Relaxed structures from a DFT study of an adatom of W on free-standing monolayer 2H-WS2

They can include metastable forms and reference structures, such as a clean host or a free molecule. Learned potentials proposed many of the starting structures, and made any amorphous part.

A slab (S162W82), relaxed in r2SCAN+rVV10:
244
Lattice="28.5298 0 0 -14.2649 24.7075 0 0 0 19" pbc="T T F"
S 0 2.046 7.601
S 6.364 1.845 7.733
S 9.528 1.847 7.699
S 12.687 1.848 7.684
S 15.843 1.849 7.684
S 19.001 1.848 7.699
S 22.166 1.845 7.734
S 7.934 4.603 7.736
S 11.102 4.609 7.717
S 14.265 4.611 7.712
S 17.428 4.609 7.718
S 20.596 4.603 7.737
S -3.167 18.268 7.73
S 0 18.267 7.717
S 3.167 18.269 7.729
S -4.735 21.017 7.717
S -1.578 21.021 7.69
S 1.577 21.021 7.69
S 4.735 21.018 7.716
S -6.294 23.774 7.709
S -3.147 23.785 7.681
S 0 23.787 7.673
S 3.147 23.785 7.681
S 6.293 23.774 7.709
S 3.218 1.792 7.788
S 25.312 1.792 7.788
S -1.608 4.573 7.795
S 1.607 4.573 7.794
S 4.761 4.585 7.772
S 23.768 4.586 7.773
S -3.171 7.313 7.796
S 0 7.296 7.801
S 3.171 7.312 7.795
S 6.343 7.336 7.775
S 22.187 7.336 7.776
S 9.516 7.355 7.759
S 12.683 7.364 7.754
S 15.847 7.364 7.754
S 19.014 7.355 7.76
S -1.585 10.041 7.794
S 1.585 10.041 7.794
S -4.758 10.059 7.792
S 4.758 10.059 7.791
S 7.934 10.086 7.79
S 11.105 10.107 7.796
S 14.265 10.114 7.801
S 17.426 10.107 7.797
S 20.596 10.086 7.792
S -6.35 12.808 7.797
S -3.173 12.787 7.781
S 0 12.78 7.775
S 3.173 12.787 7.78
S 6.35 12.808 7.795
S 9.53 12.84 7.823
S 19 12.84 7.825
S 12.691 12.862 7.848
S 15.839 12.862 7.849
S -4.761 15.533 7.773
S -1.586 15.523 7.752
S 1.586 15.523 7.751
S 4.761 15.533 7.772
S -7.942 15.555 7.817
S 7.942 15.555 7.816
S -6.342 18.277 7.775
S 6.342 18.277 7.774
S -7.904 21.018 7.785
S 7.904 21.018 7.784
S -12.499 23.683 7.844
S 12.498 23.684 7.843
S -9.448 23.764 7.807
S 9.447 23.764 7.807
S 11.128 15.602 7.879
S 14.265 15.621 7.914
S 17.402 15.602 7.88
S -9.527 18.298 7.861
S 9.527 18.299 7.859
S -11.082 21.032 7.918
S 11.082 21.032 7.917
S 12.734 18.383 7.972
S 15.797 18.383 7.972
S 14.265 21.199 8.149
W -0.001 0.064 8.901
W 12.695 0.005 9.239
W 15.835 0.005 9.239
W 0 21.956 9.245
W 6.437 0.007 9.293
W 9.557 0.004 9.254
W 18.973 0.004 9.254
W 22.093 0.007 9.293
W 1.617 2.7 9.312
W 26.913 2.7 9.312
W 4.794 2.751 9.326
W 7.96 2.759 9.282
W 11.114 2.759 9.26
W 14.265 2.759 9.254
W 17.416 2.759 9.26
W 20.57 2.759 9.283
W 23.736 2.751 9.326
W 6.359 5.497 9.323
W 9.525 5.506 9.298
W 12.685 5.509 9.289
W 15.844 5.509 9.289
W 19.005 5.506 9.3
W 22.171 5.497 9.324
W 7.933 8.245 9.337
W 20.597 8.245 9.339
W 11.101 8.254 9.332
W 14.265 8.257 9.332
W 17.429 8.254 9.333
W -4.749 13.713 9.347
W -1.582 13.707 9.332
W 1.583 13.707 9.332
W 4.749 13.713 9.345
W -3.16 16.454 9.314
W 0 16.453 9.302
W 3.16 16.454 9.313
W 6.323 16.459 9.35
W -4.728 19.202 9.302
W -1.576 19.202 9.274
W 1.576 19.202 9.273
W 4.728 19.202 9.301
W -6.281 21.952 9.297
W -3.142 21.955 9.256
W 3.142 21.955 9.255
W 6.281 21.952 9.296
W 0 5.46 9.355
W 3.186 5.482 9.354
W 25.344 5.482 9.355
W -1.585 8.215 9.362
W 1.586 8.215 9.362
W 4.759 8.23 9.352
W 23.77 8.23 9.353
W -6.341 10.978 9.357
W -3.169 10.965 9.353
W 0 10.961 9.351
W 3.169 10.966 9.352
W 6.341 10.978 9.355
W 9.514 10.994 9.366
W 12.682 11.004 9.379
W 15.848 11.004 9.379
W 19.016 10.994 9.368
W -7.92 13.725 9.376
W 7.92 13.725 9.374
W 11.097 13.748 9.413
W 17.433 13.748 9.415
W 14.265 13.756 9.435
W -9.494 16.468 9.415
W -6.323 16.459 9.351
W 9.494 16.468 9.413
W -7.882 19.205 9.369
W 7.882 19.205 9.368
W -9.417 21.937 9.403
W 9.417 21.937 9.402
W -10.966 24.703 9.421
W 10.965 24.703 9.421
W 12.68 16.511 9.487
W 15.849 16.511 9.488
W -11.056 19.213 9.479
W 11.056 19.214 9.478
W 14.265 19.306 9.583
W 12.462 22.004 9.649
W -12.462 22.004 9.651
S 0.001 1.564 10.769
S 9.552 1.832 10.826
S 12.694 1.83 10.812
S 15.836 1.83 10.813
S 18.977 1.831 10.826
S 11.112 4.573 10.844
S 14.265 4.573 10.839
S 17.417 4.573 10.845
S 0 18.299 10.846
S -4.692 21.046 10.848
S -1.566 21.046 10.821
S 1.566 21.046 10.821
S 4.692 21.046 10.847
S -6.243 23.797 10.844
S -3.129 23.794 10.812
S 0 23.792 10.804
S 3.129 23.793 10.812
S 6.242 23.797 10.843
S 6.408 1.841 10.861
S 22.122 1.841 10.862
S 3.227 1.856 10.913
S 25.303 1.856 10.913
S -1.592 4.519 10.896
S 1.592 4.519 10.896
S 4.791 4.573 10.898
S 7.959 4.574 10.863
S 20.571 4.574 10.864
S 23.739 4.573 10.899
S -3.178 7.306 10.922
S 0 7.288 10.923
S 3.178 7.306 10.921
S 6.357 7.314 10.9
S 9.523 7.317 10.885
S 12.684 7.317 10.88
S 15.845 7.317 10.88
S 19.007 7.316 10.886
S 22.173 7.314 10.902
S -4.755 10.056 10.918
S -1.584 10.051 10.919
S 1.584 10.051 10.918
S 4.756 10.056 10.916
S 7.926 10.061 10.916
S 11.095 10.062 10.921
S 14.265 10.063 10.926
S 17.435 10.062 10.923
S 20.604 10.06 10.917
S -6.325 12.803 10.923
S -3.16 12.802 10.907
S 0 12.801 10.902
S 3.161 12.802 10.906
S 6.325 12.803 10.921
S 9.497 12.809 10.947
S 19.033 12.809 10.948
S -7.884 15.546 10.944
S -4.727 15.549 10.9
S 4.727 15.549 10.899
S 7.884 15.546 10.942
S -1.575 15.55 10.879
S 1.575 15.55 10.879
S -6.278 18.294 10.904
S -3.139 18.298 10.86
S 3.14 18.298 10.859
S 6.278 18.294 10.903
S -7.8 21.041 10.921
S 7.8 21.04 10.92
S -9.293 23.814 10.913
S 9.292 23.813 10.913
S 12.673 12.811 10.972
S 15.856 12.811 10.973
S 11.067 15.56 11
S 14.265 15.564 11.033
S 17.463 15.56 11.001
S -9.426 18.282 10.982
S 9.426 18.282 10.98
W 14.265 23.76 11.014
S 12.648 18.332 11.078
S 15.881 18.332 11.079
S -10.883 20.974 11.074
S 10.883 20.974 11.073
S 14.263 21.238 11.212
S -12.001 23.647 11.399
S 12.001 23.646 11.397

A slab (S72W37, charge -1, net moment 1 μB), relaxed in rev-vdW-DF2:
109
Lattice="19.0394 0 0 -9.5197 16.4886 0 0 0 19" pbc="T T F"
S -0.001 2.107 7.556
S 9.52 1.865 7.749
S -1.57 15.553 7.73
S 1.57 15.553 7.73
S 3.211 1.793 7.797
S 15.829 1.793 7.798
S 6.356 1.86 7.76
S 12.684 1.86 7.761
S -1.615 4.601 7.798
S 1.615 4.602 7.797
S 4.774 4.607 7.807
S 7.942 4.635 7.804
S 11.098 4.635 7.805
S 14.266 4.607 7.808
S -3.187 7.331 7.825
S 0 7.314 7.807
S 3.187 7.331 7.824
S -1.592 10.046 7.803
S 1.592 10.046 7.803
S -3.168 12.789 7.797
S 0 12.784 7.758
S 3.168 12.789 7.797
S -7.785 15.457 7.849
S -4.725 15.542 7.819
S 4.725 15.542 7.82
S 6.374 7.377 7.86
S 9.52 7.401 7.882
S 12.666 7.377 7.861
S -4.78 10.072 7.864
S 4.78 10.072 7.864
S -6.336 12.804 7.904
S 6.336 12.805 7.904
S 7.786 15.459 7.85
S 7.982 10.159 7.956
S 11.058 10.158 7.956
S 9.52 12.973 8.141
W 0.002 0.144 8.925
W 6.412 0.008 9.321
W 9.52 0.006 9.303
W 12.628 0.008 9.322
W 1.595 2.724 9.315
W 17.445 2.723 9.316
W 7.942 2.769 9.341
W 11.097 2.769 9.341
W -1.562 13.727 9.333
W 1.562 13.727 9.333
W 4.777 2.757 9.359
W 14.262 2.756 9.36
W 0 5.48 9.371
W 3.182 5.498 9.39
W 6.355 5.514 9.397
W 9.52 5.525 9.404
W 12.685 5.514 9.398
W 15.858 5.497 9.391
W -4.75 8.236 9.426
W -1.582 8.225 9.39
W 1.582 8.225 9.39
W 4.75 8.236 9.426
W -3.147 10.974 9.398
W 0 10.971 9.364
W 3.147 10.974 9.397
W -4.688 13.706 9.424
W 4.688 13.706 9.424
W -6.255 16.465 9.441
W 6.255 16.466 9.442
W 7.935 8.28 9.476
W 11.105 8.28 9.476
W -6.312 10.99 9.491
W 6.312 10.99 9.491
W 9.52 11.07 9.585
W -7.706 13.744 9.661
W 7.705 13.744 9.661
S 0.001 1.617 10.81
S 6.376 1.836 10.913
S 9.519 1.829 10.899
S 12.663 1.835 10.914
S 3.192 1.852 10.938
S 15.848 1.852 10.94
S -1.582 4.529 10.929
S 1.583 4.529 10.928
S 0 12.817 10.92
S -4.577 15.587 10.945
S -1.541 15.574 10.895
S 1.541 15.574 10.895
S 4.577 15.587 10.946
S 4.769 4.57 10.956
S 7.938 4.572 10.955
S 11.101 4.572 10.955
S 14.271 4.57 10.957
S -3.153 7.307 10.982
S 0 7.295 10.962
S 3.153 7.307 10.981
S 6.333 7.319 11.007
S 9.52 7.325 11.026
S 12.706 7.319 11.007
S -4.695 10.045 11.013
S 4.695 10.045 11.012
S -1.56 10.057 10.962
S 1.56 10.057 10.962
S -3.081 12.811 10.964
S 3.081 12.811 10.964
W 9.519 15.534 10.987
S 7.907 10.089 11.093
S 11.132 10.089 11.093
S -6.138 12.736 11.122
S 6.138 12.736 11.122
S 9.52 12.983 11.2
S -7.266 15.397 11.443
S 7.265 15.397 11.444

A slab (S162W82, charge -1, net moment 1 μB), relaxed in r2SCAN+rVV10:
244
Lattice="28.5298 0 0 -14.2649 24.7075 0 0 0 19" pbc="T T F"
S 0 2.097 7.573
S 9.524 1.845 7.724
S 12.685 1.846 7.71
S 15.844 1.847 7.711
S 19.006 1.845 7.724
S 11.1 4.606 7.743
S 14.265 4.608 7.738
S 17.43 4.606 7.743
S 0 18.269 7.742
S -4.735 21.016 7.742
S -1.578 21.021 7.716
S 1.578 21.021 7.716
S 4.735 21.016 7.742
S -6.299 23.771 7.733
S -3.15 23.783 7.707
S 0 23.786 7.7
S 3.15 23.783 7.707
S 6.299 23.771 7.733
S 3.209 1.785 7.805
S 6.355 1.841 7.756
S 22.175 1.841 7.756
S 25.321 1.785 7.806
S -1.609 4.596 7.802
S 1.609 4.596 7.802
S 4.758 4.585 7.79
S 7.931 4.6 7.76
S 20.599 4.6 7.76
S 23.772 4.585 7.79
S -3.173 7.324 7.812
S 0 7.314 7.813
S 3.173 7.324 7.812
S 6.342 7.337 7.797
S 22.188 7.337 7.797
S 9.515 7.353 7.784
S 12.683 7.361 7.78
S 15.847 7.361 7.78
S 19.015 7.353 7.784
S -4.758 10.065 7.813
S -1.586 10.052 7.813
S 1.586 10.052 7.813
S 4.758 10.065 7.813
S 7.934 10.086 7.815
S 11.104 10.105 7.823
S 14.265 10.112 7.828
S 17.426 10.105 7.823
S 20.596 10.086 7.816
S -6.349 12.809 7.821
S -3.173 12.792 7.804
S 0 12.787 7.798
S 3.173 12.792 7.803
S 6.349 12.809 7.821
S -4.76 15.534 7.798
S -1.586 15.526 7.776
S 1.586 15.526 7.776
S 4.76 15.534 7.798
S -7.939 15.553 7.842
S 7.939 15.553 7.842
S -6.34 18.275 7.8
S -3.166 18.27 7.756
S 3.166 18.27 7.756
S 6.34 18.275 7.8
S -7.903 21.014 7.81
S 7.903 21.014 7.81
S -9.46 23.757 7.833
S 9.459 23.757 7.833
S 9.529 12.838 7.85
S 19.001 12.838 7.85
S 12.691 12.86 7.875
S 15.839 12.86 7.876
S 11.126 15.599 7.906
S 14.265 15.619 7.941
S 17.404 15.599 7.907
S -9.524 18.295 7.889
S 9.524 18.295 7.889
S -11.074 21.023 7.933
S 11.073 21.023 7.933
S -12.524 23.675 7.879
S 12.523 23.675 7.879
S 12.727 18.377 7.999
S 15.803 18.378 7.999
S 14.265 21.184 8.168
W -0.001 0.136 8.924
W 6.428 0.003 9.316
W 9.552 0.001 9.279
W 12.693 0.003 9.265
W 15.837 0.003 9.265
W 18.978 0.001 9.279
W 22.102 0.003 9.316
W 1.599 2.723 9.313
W 4.782 2.75 9.342
W 23.748 2.75 9.343
W 26.931 2.723 9.313
W 7.952 2.756 9.305
W 11.11 2.756 9.285
W 14.265 2.757 9.279
W 17.42 2.756 9.285
W 20.578 2.756 9.305
W 6.354 5.496 9.343
W 9.521 5.503 9.323
W 12.684 5.506 9.314
W 15.846 5.506 9.314
W 19.008 5.503 9.323
W 22.176 5.496 9.344
W -3.159 16.456 9.339
W 0 16.455 9.327
W 3.159 16.456 9.339
W -4.726 19.201 9.328
W -1.575 19.203 9.299
W 1.575 19.203 9.299
W 4.726 19.201 9.328
W -6.282 21.95 9.322
W 6.282 21.95 9.322
W -3.143 21.955 9.281
W 0 21.955 9.271
W 3.143 21.954 9.281
W 0 5.48 9.364
W 3.185 5.494 9.369
W 25.345 5.494 9.369
W -1.585 8.226 9.379
W 1.585 8.226 9.378
W 4.759 8.235 9.372
W 7.931 8.243 9.361
W 20.599 8.243 9.361
W 23.771 8.235 9.372
W 11.099 8.252 9.357
W 14.265 8.254 9.358
W 17.431 8.252 9.358
W -6.34 10.979 9.38
W -3.169 10.971 9.374
W 0 10.969 9.372
W 3.169 10.971 9.374
W 6.34 10.979 9.38
W 9.512 10.992 9.392
W 12.681 11.001 9.405
W 15.849 11.001 9.405
W 19.018 10.992 9.392
W -7.918 13.724 9.401
W -4.748 13.715 9.371
W -1.582 13.712 9.356
W 1.582 13.711 9.356
W 4.748 13.715 9.371
W 7.918 13.724 9.401
W 11.096 13.745 9.44
W 17.434 13.745 9.44
W -9.49 16.464 9.441
W -6.321 16.458 9.377
W 6.321 16.458 9.377
W 9.49 16.464 9.441
W -7.879 19.201 9.395
W 7.879 19.201 9.395
W -9.418 21.929 9.428
W 9.418 21.929 9.428
W -10.982 24.687 9.443
W 10.982 24.687 9.443
W 14.265 13.753 9.461
W 12.678 16.507 9.513
W 15.852 16.507 9.513
W -11.048 19.214 9.509
W 11.048 19.214 9.508
W 14.265 19.296 9.611
W -12.448 21.963 9.675
W 12.447 21.963 9.675
S 0 1.615 10.787
S 9.545 1.83 10.849
S 12.691 1.828 10.837
S 15.838 1.828 10.837
S 18.985 1.829 10.849
S -1.566 21.047 10.847
S 1.566 21.047 10.847
S -3.133 23.793 10.837
S 0 23.792 10.829
S 3.133 23.793 10.837
S 6.394 1.839 10.881
S 22.136 1.839 10.881
S 3.204 1.856 10.92
S 25.326 1.856 10.92
S -1.589 4.534 10.906
S 1.589 4.534 10.905
S 4.782 4.572 10.914
S 7.952 4.571 10.885
S 11.109 4.57 10.868
S 14.265 4.57 10.864
S 17.421 4.57 10.869
S 20.578 4.571 10.885
S 23.748 4.572 10.914
S -3.176 7.313 10.939
S 0 7.299 10.938
S 3.176 7.313 10.939
S 6.353 7.313 10.921
S 9.519 7.314 10.909
S 12.683 7.314 10.905
S 15.847 7.314 10.905
S 19.01 7.314 10.909
S 22.177 7.313 10.921
S -4.754 10.059 10.939
S -1.583 10.057 10.938
S 1.583 10.057 10.938
S 4.754 10.059 10.939
S 7.924 10.059 10.94
S 11.093 10.06 10.947
S 17.436 10.06 10.947
S 20.606 10.059 10.94
S -6.323 12.803 10.947
S -3.16 12.804 10.93
S 0 12.805 10.925
S 3.16 12.804 10.93
S 6.323 12.803 10.947
S -4.725 15.549 10.926
S 4.725 15.549 10.925
S -1.574 15.552 10.904
S 1.575 15.552 10.904
S -6.276 18.292 10.931
S -3.139 18.298 10.886
S 0 18.3 10.872
S 3.139 18.298 10.885
S 6.276 18.292 10.93
S -7.799 21.038 10.947
S -4.692 21.045 10.873
S 4.692 21.045 10.873
S 7.799 21.038 10.947
S -9.306 23.809 10.935
S -6.251 23.796 10.867
S 6.25 23.796 10.867
S 9.306 23.809 10.935
S 14.265 10.06 10.951
S 9.495 12.806 10.973
S 12.673 12.809 10.998
S 15.857 12.809 10.998
S 19.035 12.806 10.973
S -7.881 15.544 10.97
S 7.881 15.544 10.97
S 11.065 15.557 11.026
S 17.465 15.557 11.026
S -9.421 18.277 11.009
S 9.421 18.277 11.008
W 14.265 23.755 10.975
S 14.265 15.563 11.058
S 12.645 18.325 11.106
S 15.884 18.325 11.107
S -10.871 20.966 11.117
S 10.871 20.966 11.117
S 14.264 21.212 11.203
S -12.013 23.627 11.427
S 12.013 23.627 11.426

A slab (S72W37, charge -2), relaxed in rev-vdW-DF2:
109
Lattice="19.0394 0 0 -9.5197 16.4886 0 0 0 19" pbc="T T F"
S 0 2.163 7.511
S 3.193 1.777 7.822
S 6.345 1.849 7.786
S 12.694 1.849 7.786
S 15.847 1.777 7.822
S 9.52 1.857 7.774
S -1.616 4.635 7.789
S 1.616 4.635 7.789
S 4.769 4.598 7.818
S 7.939 4.622 7.823
S 11.1 4.622 7.823
S 14.27 4.598 7.818
S -3.189 7.344 7.827
S 0 7.342 7.803
S 3.189 7.344 7.827
S -1.594 10.062 7.813
S 1.594 10.062 7.813
S -3.175 12.797 7.822
S 0 12.795 7.778
S 3.175 12.797 7.822
S -1.577 15.555 7.758
S 1.577 15.555 7.758
S 6.371 7.369 7.873
S 9.52 7.389 7.898
S 12.668 7.369 7.873
S -4.782 10.076 7.88
S 4.782 10.076 7.88
S -6.336 12.799 7.924
S 6.336 12.799 7.924
S -7.831 15.446 7.932
S 7.831 15.446 7.932
S -4.75 15.54 7.856
S 4.75 15.54 7.856
S 7.978 10.147 7.979
S 11.062 10.147 7.979
S 9.52 12.945 8.167
W 0 0.258 8.996
W 9.52 0.002 9.33
W -1.567 2.772 9.311
W 1.567 2.772 9.311
W 6.399 0.003 9.352
W 12.64 0.003 9.352
W 4.762 2.752 9.375
W 7.937 2.76 9.363
W 11.103 2.76 9.363
W 14.277 2.752 9.375
W -3.179 5.512 9.393
W 0 5.512 9.364
W 3.179 5.512 9.393
W 6.349 5.506 9.41
W 9.52 5.515 9.419
W 12.69 5.506 9.41
W -4.747 8.235 9.436
W -1.583 8.238 9.394
W 1.583 8.238 9.394
W 4.747 8.235 9.436
W -3.148 10.977 9.414
W 0 10.979 9.377
W 3.148 10.977 9.414
W -1.563 13.729 9.357
W 1.563 13.729 9.357
W 7.932 8.265 9.491
W 11.107 8.265 9.491
W -6.308 10.983 9.515
W 6.308 10.983 9.515
W -4.696 13.7 9.455
W 4.696 13.7 9.455
W -6.283 16.445 9.481
W 6.283 16.445 9.481
W 9.52 11.049 9.613
W -7.706 13.686 9.708
W 7.706 13.686 9.708
S 0 1.74 10.849
S 6.36 1.835 10.934
S 9.52 1.826 10.921
S 12.679 1.835 10.934
S 3.156 1.864 10.944
S 15.883 1.864 10.944
S -1.577 4.565 10.931
S 1.577 4.565 10.931
S 0 12.818 10.941
W 9.52 15.471 10.914
S -1.546 15.573 10.921
S 1.546 15.573 10.921
S 4.757 4.57 10.965
S 7.933 4.566 10.97
S 11.106 4.566 10.97
S 14.283 4.57 10.965
S -3.149 7.314 10.988
S 0 7.314 10.964
S 3.149 7.314 10.988
S 6.326 7.309 11.018
S 9.52 7.313 11.04
S 12.714 7.309 11.018
S -4.69 10.036 11.029
S 4.69 10.036 11.029
S -1.559 10.061 10.973
S 1.559 10.061 10.973
S -3.08 12.808 10.987
S 3.08 12.808 10.987
S -4.594 15.579 10.978
S 4.594 15.579 10.978
S 7.9 10.065 11.115
S 11.139 10.065 11.115
S -6.123 12.713 11.168
S 6.123 12.713 11.168
S 9.52 12.906 11.232
S -7.289 15.366 11.489
S 7.289 15.366 11.489

A slab (S162W82, charge -2), relaxed in r2SCAN+rVV10:
244
Lattice="28.5298 0 0 -14.2649 24.7075 0 0 0 19" pbc="T T F"
S 0 2.159 7.526
S 9.512 1.838 7.743
S 12.681 1.841 7.726
S 15.848 1.841 7.726
S 19.018 1.838 7.742
S 14.265 4.598 7.749
S 0 18.279 7.748
S -1.58 21.027 7.729
S 1.58 21.027 7.729
S -3.158 23.784 7.725
S 0 23.788 7.716
S 3.158 23.784 7.725
S 3.186 1.769 7.83
S 6.337 1.829 7.778
S 22.193 1.829 7.777
S 25.344 1.769 7.829
S -1.61 4.639 7.782
S 1.611 4.639 7.782
S 4.752 4.579 7.792
S 7.924 4.589 7.769
S 11.095 4.596 7.753
S 17.434 4.596 7.753
S 20.606 4.589 7.768
S 23.778 4.579 7.791
S -3.176 7.345 7.798
S 3.176 7.344 7.798
S 6.341 7.333 7.794
S 9.513 7.343 7.786
S 12.681 7.349 7.784
S 15.848 7.349 7.783
S 19.017 7.343 7.785
S 22.189 7.334 7.793
S 0 7.351 7.791
S -4.76 10.075 7.802
S -1.587 10.074 7.797
S 1.587 10.074 7.797
S 4.76 10.075 7.802
S 7.933 10.082 7.81
S 11.103 10.095 7.82
S 14.265 10.1 7.826
S 17.427 10.095 7.82
S 20.597 10.082 7.81
S -6.349 12.813 7.814
S -3.174 12.806 7.794
S 0 12.805 7.787
S 3.174 12.806 7.794
S 6.349 12.813 7.814
S 9.527 12.832 7.846
S 19.003 12.832 7.845
S -4.759 15.542 7.796
S -1.586 15.539 7.773
S 1.586 15.539 7.773
S 4.759 15.542 7.796
S -7.936 15.552 7.841
S 7.936 15.552 7.841
S -6.341 18.28 7.809
S -3.168 18.278 7.762
S 3.168 18.278 7.762
S 6.341 18.28 7.808
S -7.913 21.016 7.834
S -4.742 21.021 7.758
S 4.742 21.021 7.757
S 7.913 21.016 7.833
S -6.318 23.77 7.758
S 6.318 23.77 7.758
S 12.689 12.849 7.872
S 15.84 12.849 7.872
S 11.121 15.59 7.907
S 14.265 15.607 7.942
S 17.408 15.59 7.907
S -9.522 18.291 7.9
S 9.523 18.291 7.899
S -9.492 23.753 7.871
S 9.492 23.753 7.87
S 12.72 18.363 8.012
S 15.81 18.363 8.012
S -11.074 21.014 7.953
S 11.074 21.014 7.952
S -12.577 23.665 7.972
S 12.577 23.665 7.971
S 14.265 21.151 8.19
W 0 0.267 9.011
W 9.542 -0.002 9.3
W 12.69 0.001 9.282
W 15.84 0.001 9.281
W 18.988 -0.002 9.299
W -1.569 2.787 9.302
W 1.569 2.787 9.302
W 7.938 2.75 9.321
W 11.103 2.751 9.299
W 14.265 2.751 9.293
W 17.426 2.751 9.299
W 20.591 2.75 9.32
W 0 5.525 9.344
W 6.346 5.495 9.345
W 9.516 5.497 9.329
W 12.682 5.499 9.322
W 15.848 5.499 9.322
W 19.014 5.497 9.329
W 22.184 5.495 9.344
W -1.582 13.722 9.349
W 1.582 13.722 9.349
W -3.158 16.461 9.34
W 0 16.462 9.328
W 3.158 16.461 9.34
W -4.727 19.202 9.338
W -1.576 19.207 9.308
W 1.576 19.207 9.308
W 4.727 19.202 9.338
W -6.287 21.948 9.343
W 6.287 21.948 9.342
W -3.146 21.955 9.297
W 0 21.956 9.285
W 3.146 21.955 9.297
W -7.857 24.705 9.345
W 7.856 24.705 9.344
W 4.762 2.749 9.354
W 23.768 2.748 9.353
W -3.183 5.52 9.359
W 3.183 5.52 9.36
W -4.759 8.247 9.362
W 4.759 8.247 9.363
W 7.928 8.241 9.358
W 11.097 8.244 9.358
W 14.265 8.245 9.359
W 17.433 8.244 9.357
W 20.602 8.241 9.357
W -1.586 8.252 9.362
W 1.586 8.252 9.362
W -6.339 10.983 9.372
W -3.17 10.984 9.362
W 0 10.986 9.359
W 3.17 10.984 9.363
W 6.339 10.983 9.372
W 9.511 10.986 9.387
W 12.68 10.991 9.402
W 15.849 10.991 9.402
W 19.019 10.986 9.387
W -7.916 13.721 9.396
W -4.748 13.72 9.365
W 4.748 13.72 9.365
W 7.916 13.721 9.397
W 11.093 13.734 9.437
W 17.437 13.734 9.437
W -9.486 16.453 9.443
W -6.319 16.457 9.379
W 6.32 16.457 9.379
W 9.486 16.453 9.443
W -7.879 19.195 9.409
W 7.879 19.195 9.409
W 14.265 13.74 9.458
W 12.675 16.488 9.516
W 15.855 16.487 9.516
W -11.042 19.198 9.527
W 11.042 19.199 9.526
W -9.428 21.918 9.459
W 9.428 21.918 9.458
W -11.017 24.666 9.486
W 11.017 24.666 9.485
W 14.265 19.266 9.631
W -12.45 21.898 9.723
W 12.45 21.898 9.722
S 0 1.773 10.827
S 0 23.791 10.844
S 6.372 1.842 10.899
S 9.535 1.828 10.866
S 12.688 1.826 10.852
S 15.842 1.826 10.851
S 18.995 1.828 10.865
S 22.158 1.842 10.898
S 3.161 1.875 10.921
S 25.368 1.875 10.921
S -1.584 4.588 10.898
S 1.584 4.588 10.898
S 4.767 4.582 10.913
S 7.94 4.572 10.892
S 11.104 4.568 10.878
S 14.265 4.567 10.873
S 17.426 4.568 10.877
S 20.589 4.572 10.891
S 23.762 4.581 10.912
S -3.174 7.337 10.927
S 0 7.334 10.923
S 3.174 7.337 10.927
S 6.346 7.317 10.917
S 9.514 7.312 10.91
S 12.681 7.309 10.907
S 15.849 7.309 10.907
S 19.016 7.312 10.909
S 22.184 7.317 10.916
S -4.752 10.068 10.93
S -1.583 10.075 10.925
S 1.583 10.075 10.926
S 4.752 10.069 10.93
S 7.92 10.058 10.934
S 11.091 10.054 10.944
S 14.265 10.053 10.949
S 17.439 10.054 10.944
S 20.609 10.057 10.934
S -6.32 12.802 10.941
S -3.159 12.812 10.923
S 0 12.816 10.917
S 3.159 12.812 10.923
S 6.32 12.803 10.941
S -4.723 15.549 10.925
S 4.723 15.549 10.925
S -1.574 15.556 10.903
S 1.574 15.556 10.903
S -6.274 18.286 10.94
S -3.138 18.298 10.892
S 0 18.301 10.878
S 3.138 18.298 10.892
S 6.274 18.286 10.939
S -4.694 21.042 10.889
S -1.567 21.046 10.859
S 1.567 21.046 10.859
S 4.694 21.042 10.888
W 14.265 23.672 10.889
S -6.262 23.793 10.89
S -3.138 23.792 10.854
S 3.138 23.792 10.854
S 6.262 23.793 10.889
S 9.491 12.798 10.969
S 12.672 12.797 10.994
S 15.858 12.797 10.994
S 19.038 12.798 10.968
S -7.877 15.535 10.97
S 7.877 15.535 10.97
S 11.06 15.54 11.027
S 17.47 15.54 11.027
S -9.415 18.257 11.02
S 9.415 18.257 11.019
S -7.799 21.028 10.967
S 7.799 21.028 10.967
S -9.327 23.799 10.968
S 9.327 23.799 10.967
S 14.265 15.544 11.058
S 12.637 18.291 11.119
S 15.892 18.291 11.119
S -10.855 20.933 11.159
S 10.855 20.934 11.158
S 14.265 21.119 11.233
S -12.041 23.59 11.474
S 12.04 23.59 11.473
